Relaxed structures from a DFT study of Ir on Pt's site beside a vacancy of S in free-standing monolayer 1T-PtS2

They can include metastable forms and reference structures, such as a clean host or a free molecule. Learned potentials proposed many of the starting structures, and made any amorphous part.

A slab (IrPt24S49, charge +2, net moment 1 μB), relaxed in r2SCAN+rVV10:
74
Lattice="17.6178 0 0 -8.8089 15.2574 0 0 0 18" pbc="T T F"
S 15.825 1.031 7.72
S -0.002 4.071 7.746
S 10.57 4.053 7.747
S 8.806 7.118 7.731
S 12.345 7.114 7.737
S 7.04 10.193 7.745
S 10.582 10.17 7.727
S -5.276 13.23 7.748
S 8.82 13.249 7.746
S 1.733 1.014 7.828
S 5.284 1.012 7.761
S 8.806 1.002 7.783
S 12.327 1.007 7.761
S 3.504 4.06 7.785
S 7.037 4.056 7.753
S 14.11 4.054 7.777
S -1.751 7.12 7.751
S 1.755 7.126 7.754
S 5.271 7.129 7.751
S -3.512 10.177 7.759
S 0.003 10.18 7.782
S 3.519 10.189 7.772
S -1.756 13.225 7.786
S 1.763 13.224 7.794
S 5.282 13.24 7.761
Ir 8.758 15.253 8.829
Pt -1.759 3.051 8.943
Pt 7.039 0 9.025
Pt 10.573 0.003 9.027
Pt 14.087 0.007 9.009
Pt 8.804 3.049 9.005
Pt 1.75 3.064 8.954
Pt 5.271 3.059 8.998
Pt 12.338 3.06 8.99
Pt 0 6.107 9
Pt 3.525 6.094 8.992
Pt 7.043 6.105 8.982
Pt 10.571 6.101 8.976
Pt 14.094 6.088 8.985
Pt -5.282 9.151 8.986
Pt -1.761 9.152 9.009
Pt 1.764 9.157 9.016
Pt 5.29 9.166 8.999
Pt 8.811 9.158 8.97
Pt -3.526 12.204 9.012
Pt 0 12.207 9.036
Pt 3.531 12.213 9.031
Pt 7.063 12.22 8.989
Pt 10.563 12.204 8.967
Pt -5.289 15.25 8.999
S 3.472 2.039 10.243
S 14.14 2.046 10.234
S 7.025 2.054 10.246
S 10.585 2.058 10.245
S -1.74 5.049 10.238
S 1.74 5.058 10.246
S 8.807 5.099 10.226
S 12.326 5.091 10.243
S -3.53 8.111 10.229
S 3.535 8.119 10.237
S 7.059 8.138 10.227
S 10.563 8.134 10.216
S -5.306 11.182 10.229
S 5.313 11.195 10.249
S 8.816 11.186 10.227
S -7.12 14.266 10.192
S 7.093 14.295 10.227
S 5.29 5.093 10.253
S 0.001 8.129 10.257
S -1.773 11.18 10.265
S 1.772 11.184 10.271
S -3.541 14.238 10.263
S -0.003 14.25 10.278
S 3.531 14.248 10.28

A slab (IrPt24S49, charge +2, net moment 3 μB), relaxed in r2SCAN+rVV10:
74
Lattice="17.6178 0 0 -8.8089 15.2574 0 0 0 18" pbc="T T F"
S 0 4.08 7.749
S 8.809 13.172 7.68
S 1.737 1.007 7.813
S 5.279 1.008 7.81
S 8.809 1.006 7.832
S 12.34 1.008 7.811
S 15.881 1.007 7.813
S 3.519 4.065 7.799
S 7.043 4.051 7.813
S 10.576 4.051 7.813
S 14.1 4.064 7.8
S -1.757 7.129 7.792
S 1.757 7.129 7.792
S 5.273 7.12 7.809
S 8.809 7.104 7.793
S 12.346 7.12 7.809
S -3.518 10.181 7.812
S 0 10.179 7.825
S 3.519 10.181 7.812
S 7.038 10.163 7.78
S 10.581 10.163 7.78
S -5.281 13.23 7.782
S -1.764 13.223 7.834
S 1.764 13.223 7.834
S 5.281 13.23 7.782
Ir 8.809 15.137 8.786
Pt 3.507 0.003 9.035
Pt 14.111 0.003 9.036
Pt -1.715 3.056 8.975
Pt 1.715 3.056 8.975
Pt 5.262 3.053 9.045
Pt 12.356 3.053 9.045
Pt -3.514 6.087 9.037
Pt 0 6.107 9.028
Pt 3.515 6.087 9.037
Pt 7.043 6.096 9.044
Pt 10.576 6.096 9.045
Pt 8.809 9.145 9.02
Pt -5.287 9.157 9.046
Pt 5.288 9.157 9.046
Pt 7.067 12.206 8.998
Pt 10.551 12.206 8.998
Pt 7.04 0.003 9.07
Pt 10.578 0.003 9.07
Pt 8.809 3.045 9.065
Pt -1.763 9.155 9.059
Pt 1.763 9.155 9.059
Pt -3.533 12.211 9.066
Pt 0 12.21 9.076
Pt 3.534 12.211 9.066
S -7.108 14.272 10.25
S 7.109 14.272 10.25
S 3.451 2.042 10.276
S 7.024 2.049 10.301
S 10.595 2.049 10.301
S 14.167 2.042 10.276
S -1.728 5.041 10.265
S 1.729 5.041 10.265
S 5.277 5.083 10.297
S 8.809 5.091 10.29
S 12.341 5.083 10.297
S -3.529 8.118 10.287
S 0 8.126 10.298
S 3.53 8.118 10.287
S 7.059 8.135 10.281
S 10.56 8.135 10.281
S -5.321 11.2 10.278
S -1.773 11.189 10.308
S 1.774 11.189 10.308
S 5.321 11.2 10.278
S 8.809 11.186 10.263
S -3.549 14.251 10.307
S 0 14.251 10.32
S 3.55 14.252 10.307

A slab (IrPt24S49, net moment 1 μB), relaxed in r2SCAN+rVV10:
74
Lattice="17.6178 0 0 -8.8089 15.2574 0 0 0 18" pbc="T T F"
S 1.754 1.011 7.74
S 15.865 1.012 7.741
S 0 4.052 7.727
S -1.764 7.113 7.737
S 1.765 7.113 7.737
S 0 10.172 7.749
S 5.29 1.024 7.752
S 8.809 1.028 7.766
S 12.329 1.024 7.752
S 3.516 4.061 7.768
S 7.049 4.071 7.781
S 10.569 4.07 7.78
S 14.103 4.061 7.768
S 5.288 7.118 7.771
S 8.809 7.125 7.789
S 12.33 7.117 7.771
S -3.53 10.172 7.755
S 3.531 10.172 7.756
S 7.052 10.182 7.78
S 10.566 10.182 7.78
S -5.291 13.23 7.758
S -1.762 13.229 7.758
S 1.763 13.229 7.758
S 5.292 13.231 7.759
S 8.81 13.304 7.822
Ir 0.001 0.052 8.93
Pt -1.724 3.031 8.937
Pt 1.723 3.028 8.938
Pt 3.518 0.007 8.989
Pt 7.045 0.003 9.004
Pt 10.573 0.004 9.004
Pt 14.101 0.008 8.99
Pt 5.264 3.053 9.006
Pt 8.809 3.052 9.025
Pt 12.354 3.053 9.005
Pt -3.512 6.084 8.996
Pt 0 6.093 8.972
Pt 3.512 6.083 8.997
Pt 7.044 6.104 9.027
Pt 10.574 6.104 9.026
Pt -1.762 9.15 8.989
Pt 1.762 9.15 8.989
Pt -5.284 9.158 9.013
Pt 5.284 9.158 9.013
Pt 8.809 9.168 9.03
Pt -7.058 12.233 9.012
Pt -3.527 12.21 8.999
Pt 0.001 12.206 8.998
Pt 3.528 12.21 8.999
Pt 7.059 12.233 9.013
S 3.464 2.034 10.228
S 14.154 2.035 10.228
S -1.727 5.053 10.23
S 1.728 5.052 10.23
S -3.514 8.12 10.235
S 0 8.127 10.227
S 3.514 8.12 10.236
S -5.285 11.196 10.247
S -1.762 11.182 10.238
S 1.763 11.182 10.238
S 5.286 11.196 10.247
S -3.522 14.239 10.248
S 0 14.239 10.248
S 3.523 14.24 10.248
S -7.073 14.3 10.227
S 7.074 14.301 10.227
S 7.029 2.038 10.25
S 10.589 2.038 10.25
S 5.271 5.083 10.263
S 8.809 5.09 10.273
S 12.347 5.084 10.263
S 7.043 8.143 10.268
S 10.575 8.143 10.267
S 8.81 11.212 10.268

A slab (IrPt24S49, charge +1), relaxed in r2SCAN+rVV10:
74
Lattice="17.6178 0 0 -8.8089 15.2574 0 0 0 18" pbc="T T F"
S 1.782 1.025 7.745
S 15.837 1.025 7.745
S 0.001 4.073 7.721
S -1.761 7.125 7.748
S 1.762 7.125 7.748
S 5.297 1.015 7.761
S 8.81 1.011 7.792
S 12.322 1.015 7.762
S 3.524 4.071 7.77
S 7.053 4.065 7.77
S 10.566 4.064 7.771
S 14.095 4.071 7.77
S 5.286 7.121 7.761
S 8.81 7.118 7.765
S 12.334 7.121 7.762
S -3.522 10.178 7.771
S 0.001 10.18 7.776
S 3.523 10.178 7.771
S 7.044 10.17 7.762
S 10.575 10.17 7.761
S -5.279 13.227 7.754
S -1.758 13.227 7.786
S 1.759 13.227 7.787
S 5.28 13.227 7.755
S 8.809 13.26 7.774
Ir 0 0.052 8.781
Pt -1.748 3.049 8.903
Pt 1.749 3.049 8.903
Pt 3.529 0 8.991
Pt 7.044 0.002 9.029
Pt 10.575 0.002 9.03
Pt 14.089 0 8.992
Pt 8.81 3.05 9.026
Pt 5.275 3.058 9.001
Pt 12.344 3.058 9.001
Pt -3.52 6.094 8.996
Pt 0.001 6.104 8.98
Pt 3.521 6.094 8.995
Pt 7.047 6.104 9.01
Pt 10.573 6.104 9.01
Pt -5.283 9.156 9.012
Pt -1.762 9.154 9.009
Pt 1.763 9.154 9.009
Pt 5.284 9.156 9.012
Pt 8.81 9.158 9.006
Pt -3.528 12.208 9.018
Pt 0 12.207 9.031
Pt 3.529 12.208 9.019
Pt 7.059 12.215 8.989
Pt 10.56 12.216 8.988
S 3.469 2.044 10.219
S 14.15 2.044 10.22
S -1.735 5.046 10.223
S 1.737 5.046 10.223
S -3.521 8.117 10.243
S 0 8.123 10.246
S 3.522 8.117 10.243
S -5.301 11.194 10.247
S 5.302 11.194 10.247
S 8.81 11.197 10.242
S -7.12 14.296 10.179
S 7.121 14.296 10.18
S 7.026 2.049 10.258
S 10.593 2.049 10.258
S 5.282 5.089 10.259
S 8.81 5.094 10.26
S 12.338 5.089 10.259
S 7.05 8.137 10.253
S 10.569 8.137 10.253
S -1.768 11.182 10.265
S 1.769 11.182 10.266
S -3.536 14.241 10.266
S 0 14.244 10.279
S 3.537 14.241 10.267

A slab (IrPt24S49, charge +1, net moment 2 μB), relaxed in r2SCAN+rVV10:
74
Lattice="17.6178 0 0 -8.8089 15.2574 0 0 0 18" pbc="T T F"
S 15.847 1.03 7.716
S -0.001 4.072 7.733
S 1.736 1.02 7.785
S 5.286 1.018 7.769
S 8.808 1.01 7.8
S 12.33 1.014 7.77
S 3.517 4.067 7.777
S 7.043 4.06 7.791
S 10.569 4.058 7.787
S 14.101 4.062 7.771
S -1.76 7.123 7.76
S 1.762 7.127 7.763
S 5.28 7.123 7.786
S 8.806 7.117 7.784
S 12.337 7.116 7.777
S -3.522 10.175 7.781
S 0.002 10.179 7.79
S 3.525 10.182 7.79
S 7.043 10.182 7.784
S 10.575 10.17 7.773
S -5.284 13.225 7.76
S -1.759 13.225 7.793
S 1.764 13.225 7.798
S 5.287 13.229 7.77
S 8.812 13.254 7.776
Ir 17.587 0.025 8.844
Pt -1.722 3.038 8.94
Pt 3.515 0 8.996
Pt 7.037 0.002 9.034
Pt 10.579 0.004 9.036
Pt 14.099 0.007 9.002
Pt 1.715 3.046 8.951
Pt 8.807 3.048 9.038
Pt 5.26 3.053 9.017
Pt 12.354 3.054 9.012
Pt 0 6.103 8.996
Pt 3.514 6.087 9.012
Pt 7.042 6.101 9.03
Pt 10.573 6.099 9.025
Pt 14.103 6.084 9.006
Pt -5.283 9.152 9.022
Pt -1.762 9.152 9.021
Pt 1.763 9.154 9.026
Pt 5.286 9.159 9.031
Pt 8.809 9.158 9.021
Pt -3.529 12.208 9.026
Pt 0 12.208 9.041
Pt 3.532 12.213 9.038
Pt 7.062 12.224 9.014
Pt 10.559 12.218 8.999
S 3.455 2.033 10.245
S 14.16 2.037 10.239
S -1.73 5.042 10.239
S 1.728 5.05 10.245
S -7.108 14.289 10.209
S 7.094 14.302 10.233
S 7.022 2.045 10.27
S 10.593 2.047 10.269
S 5.273 5.082 10.275
S 8.808 5.089 10.273
S 12.343 5.081 10.268
S -3.521 8.113 10.254
S -0.001 8.125 10.261
S 3.523 8.117 10.261
S 7.051 8.137 10.271
S 10.569 8.135 10.264
S -5.302 11.192 10.257
S -1.771 11.185 10.274
S 1.769 11.186 10.279
S 5.305 11.198 10.271
S 8.813 11.2 10.261
S -3.546 14.245 10.268
S -0.001 14.249 10.284
S 3.542 14.251 10.277

A slab (IrPt24S49, charge +2, net moment 1 μB), relaxed in HSE06:
74
Lattice="17.6268 0 0 -8.8134 15.2653 0 0 0 18" pbc="T T F"
S 15.818 1.033 7.735
S 8.808 7.117 7.746
S 10.595 10.155 7.739
S 8.849 13.217 7.731
S 5.283 1.013 7.8
S 8.807 1.006 7.81
S 12.328 1.009 7.793
S -0.003 4.075 7.782
S 3.502 4.064 7.821
S 7.036 4.059 7.782
S 10.57 4.055 7.772
S 14.116 4.057 7.807
S -1.751 7.126 7.785
S 1.758 7.136 7.788
S 5.275 7.138 7.779
S 12.352 7.112 7.761
S -3.508 10.178 7.787
S 0.007 10.186 7.815
S 3.522 10.198 7.799
S 7.046 10.203 7.766
S -5.27 13.234 7.773
S -1.753 13.233 7.818
S 1.765 13.234 7.827
S 5.286 13.253 7.79
S 1.716 1.005 7.877
Ir 8.747 15.19 8.817
Pt 7.044 0 9.037
Pt 10.573 0.004 9.039
Pt 14.091 0.014 9.021
Pt 1.765 3.079 8.972
Pt 5.28 3.061 9.014
Pt 8.805 3.052 9.013
Pt 12.33 3.064 8.999
Pt 15.846 3.063 8.955
Pt 0.002 6.115 9.013
Pt 3.534 6.112 9.004
Pt 7.05 6.112 8.988
Pt 10.572 6.105 8.979
Pt 14.097 6.101 8.996
Pt -5.28 9.15 8.99
Pt -1.758 9.159 9.022
Pt 1.769 9.167 9.027
Pt 5.297 9.177 9.004
Pt 8.817 9.156 8.967
Pt -3.523 12.208 9.018
Pt 0.003 12.215 9.046
Pt 3.534 12.224 9.038
Pt 7.073 12.225 8.986
Pt 10.58 12.185 8.957
Pt -5.3 15.254 9.011
S 3.474 2.043 10.233
S 7.03 2.057 10.238
S 10.583 2.063 10.233
S 14.136 2.057 10.218
S -1.749 5.053 10.221
S 1.753 5.062 10.228
S 5.298 5.103 10.242
S 8.81 5.105 10.213
S 12.324 5.1 10.229
S -3.531 8.118 10.221
S 0.006 8.136 10.25
S 3.546 8.133 10.226
S 7.067 8.145 10.21
S 10.567 8.137 10.196
S -5.305 11.18 10.211
S 5.328 11.212 10.229
S 8.827 11.182 10.201
S -7.13 14.238 10.16
S -3.547 14.245 10.247
S 7.089 14.306 10.222
S -1.771 11.188 10.254
S 1.778 11.194 10.262
S -0.005 14.258 10.268
S 3.533 14.26 10.269

A slab (IrPt24S49, charge +2, net moment 3 μB), relaxed in HSE06:
74
Lattice="17.6268 0 0 -8.8134 15.2653 0 0 0 18" pbc="T T F"
S 8.813 13.15 7.669
S 0 4.086 7.803
S -1.758 7.139 7.846
S 1.758 7.139 7.846
S 8.813 7.109 7.828
S 7.037 10.173 7.813
S 10.59 10.173 7.813
S -5.276 13.243 7.828
S 5.276 13.243 7.828
S 1.73 0.993 7.868
S 5.278 1.01 7.866
S 8.814 1.008 7.881
S 12.349 1.01 7.866
S 15.898 0.993 7.867
S 3.513 4.065 7.852
S 7.043 4.055 7.86
S 10.584 4.055 7.86
S 14.114 4.065 7.853
S 5.273 7.128 7.852
S 12.354 7.128 7.852
S -3.517 10.19 7.862
S 0 10.188 7.883
S 3.517 10.19 7.862
S -1.762 13.231 7.89
S 1.763 13.231 7.89
Ir 8.813 15.075 8.8
Pt -1.719 3.062 9.014
Pt 1.719 3.062 9.013
Pt 8.813 9.152 9.031
Pt 7.065 12.211 9.008
Pt 10.561 12.212 9.008
Pt 3.509 0.005 9.072
Pt 7.045 0.006 9.103
Pt 10.582 0.006 9.103
Pt 14.118 0.005 9.072
Pt 5.268 3.057 9.078
Pt 8.814 3.051 9.091
Pt 12.359 3.058 9.078
Pt -3.519 6.098 9.066
Pt 0 6.115 9.059
Pt 3.52 6.098 9.066
Pt 7.048 6.103 9.066
Pt 10.579 6.103 9.066
Pt -5.29 9.166 9.069
Pt -1.764 9.165 9.092
Pt 1.764 9.164 9.092
Pt 5.29 9.166 9.069
Pt -3.532 12.22 9.094
Pt 0 12.219 9.113
Pt 3.533 12.22 9.094
S 3.456 2.047 10.29
S 14.172 2.047 10.29
S 7.03 2.055 10.31
S 10.597 2.055 10.31
S -1.735 5.044 10.271
S 1.735 5.044 10.271
S 5.285 5.092 10.303
S 8.814 5.099 10.293
S 12.342 5.092 10.303
S -3.538 8.128 10.294
S 0 8.132 10.311
S 3.538 8.127 10.294
S 7.067 8.145 10.277
S 10.56 8.145 10.277
S -5.333 11.214 10.279
S -1.778 11.198 10.325
S 1.778 11.198 10.325
S 5.333 11.213 10.279
S 8.814 11.195 10.251
S -7.114 14.273 10.262
S -3.552 14.262 10.317
S 0 14.264 10.331
S 3.552 14.262 10.317
S 7.114 14.273 10.263

A slab (IrPt24S49, charge +1, net moment 2 μB), relaxed in HSE06:
74
Lattice="17.6268 0 0 -8.8134 15.2653 0 0 0 18" pbc="T T F"
S 15.834 1.038 7.719
S 5.284 1.02 7.818
S 8.811 1.013 7.837
S 12.337 1.015 7.812
S -0.001 4.082 7.77
S 3.516 4.07 7.821
S 7.041 4.062 7.831
S 10.573 4.059 7.821
S 14.111 4.063 7.809
S -1.76 7.13 7.797
S 1.765 7.137 7.803
S 5.283 7.131 7.823
S 8.809 7.116 7.812
S 12.345 7.115 7.807
S -3.519 10.179 7.812
S 0.005 10.187 7.827
S 3.529 10.192 7.826
S 7.049 10.194 7.816
S 10.585 10.161 7.793
S -5.281 13.232 7.795
S -1.757 13.235 7.831
S 1.768 13.235 7.839
S 5.294 13.241 7.809
S 8.83 13.237 7.78
S 1.716 1.015 7.864
Ir 8.753 15.247 8.844
Pt 14.108 0.015 9.022
Pt -1.732 3.048 8.959
Pt 1.719 3.065 8.981
Pt 5.265 3.056 9.044
Pt 12.354 3.058 9.03
Pt -3.518 6.093 9.022
Pt 0.001 6.112 9.013
Pt 3.52 6.101 9.032
Pt 7.047 6.106 9.045
Pt 10.577 6.102 9.036
Pt -5.282 9.153 9.03
Pt -1.76 9.16 9.037
Pt 1.768 9.165 9.044
Pt 5.293 9.17 9.045
Pt 8.816 9.158 9.027
Pt -3.528 12.213 9.037
Pt 7.071 12.23 9.027
Pt 10.571 12.207 8.999
Pt -5.306 15.262 9.019
Pt 7.043 0.003 9.055
Pt 10.582 0.006 9.055
Pt 8.809 3.051 9.056
Pt 0.003 12.217 9.057
Pt 3.536 12.223 9.055
S 14.164 2.046 10.234
S -1.733 5.049 10.231
S 1.734 5.061 10.241
S -3.522 8.121 10.248
S -5.302 11.193 10.243
S 8.825 11.197 10.247
S -7.124 14.268 10.191
S 7.093 14.312 10.242
S 3.457 2.038 10.252
S 7.027 2.047 10.271
S 10.596 2.052 10.266
S 5.279 5.092 10.274
S 8.813 5.095 10.267
S 12.346 5.089 10.261
S 0.003 8.134 10.258
S 3.531 8.131 10.257
S 7.059 8.145 10.263
S 10.575 8.139 10.25
S -1.77 11.193 10.268
S 1.774 11.197 10.276
S 5.317 11.212 10.263
S -3.552 14.251 10.26
S -0.001 14.257 10.281
S 3.546 14.264 10.276

A slab (IrPt24S49, charge +1), relaxed in HSE06:
74
Lattice="17.6268 0 0 -8.8134 15.2653 0 0 0 18" pbc="T T F"
S 1.77 1.011 7.792
S 5.299 1.017 7.775
S 8.811 1.016 7.786
S 12.323 1.018 7.776
S 15.853 1.012 7.796
S -0.002 4.055 7.765
S 3.51 4.056 7.801
S 7.05 4.066 7.771
S 10.572 4.067 7.771
S 14.112 4.058 7.802
S -1.763 7.118 7.76
S 1.757 7.117 7.759
S 5.282 7.12 7.761
S 8.811 7.127 7.758
S 12.339 7.121 7.761
S -3.525 10.182 7.771
S -0.003 10.179 7.779
S 3.52 10.181 7.77
S 7.046 10.186 7.766
S 10.576 10.186 7.767
S -5.287 13.242 7.782
S -1.762 13.235 7.792
S 1.757 13.235 7.792
S 5.283 13.242 7.781
S 8.812 13.296 7.825
Ir -0.002 0.014 8.936
Pt 1.78 3.052 8.936
Pt 15.841 3.054 8.936
Pt 3.533 -0.001 9.005
Pt 7.051 0 9.014
Pt 10.571 0 9.014
Pt 14.09 0 9.006
Pt 5.289 3.06 8.994
Pt 8.811 3.054 9.004
Pt 12.333 3.061 8.994
Pt -0.003 6.101 8.984
Pt 3.528 6.1 8.985
Pt 7.05 6.111 8.987
Pt 10.571 6.111 8.987
Pt 14.094 6.101 8.986
Pt -5.29 9.162 8.99
Pt -1.766 9.155 8.993
Pt 1.761 9.155 8.992
Pt 5.285 9.162 8.989
Pt 8.811 9.167 8.987
Pt -3.528 12.212 9.004
Pt -0.002 12.209 9.012
Pt 3.524 12.212 9.003
Pt 7.056 12.221 8.992
Pt 10.567 12.221 8.993
S 3.489 2.047 10.206
S 14.133 2.048 10.206
S 7.038 2.051 10.221
S 10.585 2.051 10.221
S -1.751 5.062 10.208
S 1.745 5.061 10.208
S 5.293 5.099 10.227
S 8.811 5.102 10.217
S 12.328 5.1 10.228
S -3.531 8.123 10.204
S -0.002 8.129 10.214
S 3.525 8.122 10.203
S 7.051 8.144 10.209
S 10.57 8.144 10.209
S -5.298 11.189 10.214
S -1.769 11.181 10.226
S 1.765 11.181 10.225
S 5.294 11.189 10.212
S 8.811 11.196 10.218
S -3.522 14.241 10.24
S -0.002 14.245 10.242
S 3.518 14.241 10.24
S -7.081 14.28 10.198
S 7.077 14.28 10.197

A slab (IrPt24S49, net moment 1 μB), relaxed in HSE06:
74
Lattice="17.6268 0 0 -8.8134 15.2653 0 0 0 18" pbc="T T F"
S 0 4.059 7.748
S 1.757 1.013 7.765
S 5.294 1.026 7.775
S 8.813 1.029 7.788
S 12.333 1.026 7.775
S 15.871 1.014 7.765
S 3.518 4.062 7.788
S 7.051 4.071 7.801
S 10.576 4.071 7.801
S 14.111 4.061 7.789
S -1.766 7.119 7.758
S 1.766 7.119 7.758
S 5.291 7.119 7.789
S 8.813 7.125 7.804
S 12.337 7.119 7.788
S -3.532 10.178 7.775
S 0 10.18 7.769
S 3.532 10.178 7.775
S 7.055 10.182 7.797
S 10.572 10.182 7.797
S -5.295 13.237 7.782
S -1.764 13.238 7.781
S 1.764 13.238 7.781
S 5.295 13.237 7.782
S 8.813 13.3 7.845
Ir 0.001 0.03 8.941
Pt -1.733 3.04 8.941
Pt 1.733 3.04 8.942
Pt 3.519 0.007 8.992
Pt 7.049 0.004 9.008
Pt 10.578 0.004 9.008
Pt 14.108 0.007 8.992
Pt 5.271 3.055 9.008
Pt 8.813 3.054 9.026
Pt 12.356 3.055 9.008
Pt -3.517 6.092 8.996
Pt 0 6.099 8.973
Pt 3.517 6.092 8.996
Pt 7.048 6.107 9.025
Pt 10.579 6.107 9.025
Pt -5.286 9.161 9.011
Pt -1.763 9.156 8.989
Pt 1.763 9.156 8.989
Pt 5.286 9.161 9.011
Pt 8.813 9.168 9.026
Pt -7.059 12.231 9.014
Pt -3.529 12.216 9
Pt 0 12.214 8.999
Pt 3.529 12.216 9
Pt 7.059 12.231 9.014
S 3.47 2.038 10.21
S 7.034 2.041 10.232
S 10.593 2.041 10.232
S 14.157 2.038 10.21
S -1.732 5.061 10.208
S 1.733 5.062 10.208
S 5.275 5.089 10.243
S 12.351 5.089 10.243
S -3.516 8.126 10.215
S 0 8.133 10.207
S 3.516 8.126 10.215
S 7.046 8.146 10.245
S 10.581 8.145 10.245
S -5.287 11.197 10.226
S -1.763 11.189 10.218
S 1.763 11.189 10.218
S 5.287 11.197 10.227
S 8.813 11.21 10.246
S -3.525 14.247 10.229
S 0 14.246 10.231
S 3.525 14.248 10.229
S -7.071 14.295 10.207
S 7.072 14.296 10.208
S 8.814 5.093 10.252

A slab (IrPt24S49, charge -1), relaxed in r2SCAN+rVV10:
74
Lattice="17.6178 0 0 -8.8089 15.2574 0 0 0 18" pbc="T T F"
S 1.745 1.014 7.704
S 5.29 1.032 7.744
S 12.327 1.032 7.742
S 15.873 1.014 7.703
S 0 4.048 7.705
S 3.538 4.074 7.744
S 14.08 4.074 7.742
S -1.771 7.113 7.732
S 1.771 7.113 7.733
S 0 10.17 7.737
S -1.766 13.23 7.744
S 1.765 13.23 7.744
S 8.809 1.037 7.764
S 7.055 4.076 7.798
S 10.562 4.076 7.797
S 5.296 7.12 7.79
S 8.808 7.124 7.82
S 12.322 7.12 7.788
S -3.538 10.167 7.757
S 3.538 10.166 7.758
S 7.055 10.172 7.8
S 10.562 10.172 7.799
S -5.298 13.223 7.75
S 5.298 13.223 7.75
S 8.809 13.293 7.823
Ir 0 0.07 8.894
Pt -1.687 3.014 8.916
Pt 1.686 3.013 8.918
Pt 3.508 0.014 8.965
Pt 7.043 0.005 8.995
Pt 10.575 0.005 8.994
Pt 14.109 0.014 8.963
Pt 5.253 3.048 9.011
Pt 12.364 3.048 9.009
Pt 8.809 3.051 9.039
Pt -3.505 6.078 9.001
Pt 0 6.086 8.955
Pt 3.505 6.078 9.003
Pt -1.762 9.148 8.984
Pt 1.761 9.148 8.985
Pt -5.283 9.157 9.029
Pt 5.283 9.157 9.03
Pt -7.059 12.24 9.022
Pt -3.53 12.212 8.992
Pt 0 12.207 8.984
Pt 3.529 12.212 8.992
Pt 7.059 12.24 9.022
Pt 7.041 6.101 9.053
Pt 10.577 6.101 9.051
Pt 8.809 9.168 9.058
S 3.446 2.03 10.211
S 14.172 2.03 10.21
S -1.719 5.04 10.211
S 1.718 5.04 10.212
S -3.503 8.123 10.245
S 0 8.125 10.218
S 3.503 8.123 10.247
S -1.759 11.186 10.228
S 1.759 11.186 10.229
S -3.526 14.243 10.234
S 0 14.236 10.236
S 3.526 14.244 10.233
S -7.074 14.319 10.211
S 7.073 14.319 10.211
S 7.026 2.026 10.259
S 10.592 2.026 10.258
S 5.257 5.074 10.27
S 8.809 5.082 10.297
S 12.361 5.074 10.269
S 7.037 8.144 10.294
S 10.581 8.144 10.293
S -5.277 11.203 10.256
S 5.277 11.204 10.257
S 8.809 11.223 10.282

A slab (IrPt24S49, charge -2, net moment 1 μB), relaxed in r2SCAN+rVV10:
74
Lattice="17.6178 0 0 -8.8089 15.2574 0 0 0 18" pbc="T T F"
S 3.676 4.144 7.666
S 13.941 4.144 7.667
S 1.745 1.003 7.75
S 5.296 1.025 7.764
S 8.809 1.038 7.789
S 12.321 1.025 7.766
S 15.871 1.003 7.752
S -0.001 4.007 7.751
S 7.073 4.086 7.809
S 10.544 4.086 7.81
S -1.775 7.103 7.751
S 1.775 7.104 7.752
S 5.312 7.139 7.811
S 8.808 7.138 7.848
S 12.305 7.138 7.811
S -3.543 10.16 7.789
S 0 10.16 7.756
S 3.543 10.161 7.79
S 7.057 10.172 7.844
S 10.56 10.172 7.843
S -5.3 13.212 7.79
S -1.766 13.22 7.765
S 1.766 13.22 7.767
S 5.299 13.212 7.792
S 8.808 13.278 7.871
Ir 0 0.042 8.931
Pt 3.517 0.011 8.997
Pt 14.1 0.011 8.999
Pt -1.704 2.992 8.961
Pt 1.701 2.991 8.961
Pt 5.276 3.051 9.015
Pt 12.341 3.052 9.017
Pt 0 6.063 8.969
Pt 3.519 6.079 9.008
Pt 14.098 6.079 9.009
Pt -1.761 9.136 9.005
Pt 1.76 9.136 9.006
Pt -3.526 12.205 9.024
Pt 0 12.197 9.006
Pt 3.525 12.205 9.026
Pt -1.763 15.256 9.018
Pt 1.762 15.256 9.019
Pt 8.808 3.05 9.065
Pt 7.045 6.105 9.073
Pt 10.571 6.105 9.074
Pt -5.284 9.157 9.069
Pt 5.283 9.157 9.07
Pt 8.808 9.169 9.102
Pt -7.056 12.235 9.071
Pt 7.055 12.235 9.072
S 3.474 2.044 10.212
S 14.143 2.044 10.213
S -1.743 5.022 10.199
S 1.742 5.021 10.199
S 0 8.112 10.235
S 7.025 2.011 10.291
S 10.591 2.011 10.292
S 5.264 5.071 10.276
S 8.808 5.077 10.321
S 12.352 5.072 10.277
S -3.496 8.12 10.279
S 3.495 8.119 10.279
S 7.034 8.141 10.333
S 10.583 8.141 10.332
S -5.264 11.205 10.305
S -1.753 11.176 10.254
S 1.752 11.176 10.255
S 5.264 11.205 10.307
S 8.809 11.222 10.334
S -3.511 14.236 10.266
S -0.001 14.225 10.26
S 3.511 14.236 10.268
S -7.063 14.318 10.253
S 7.062 14.318 10.254
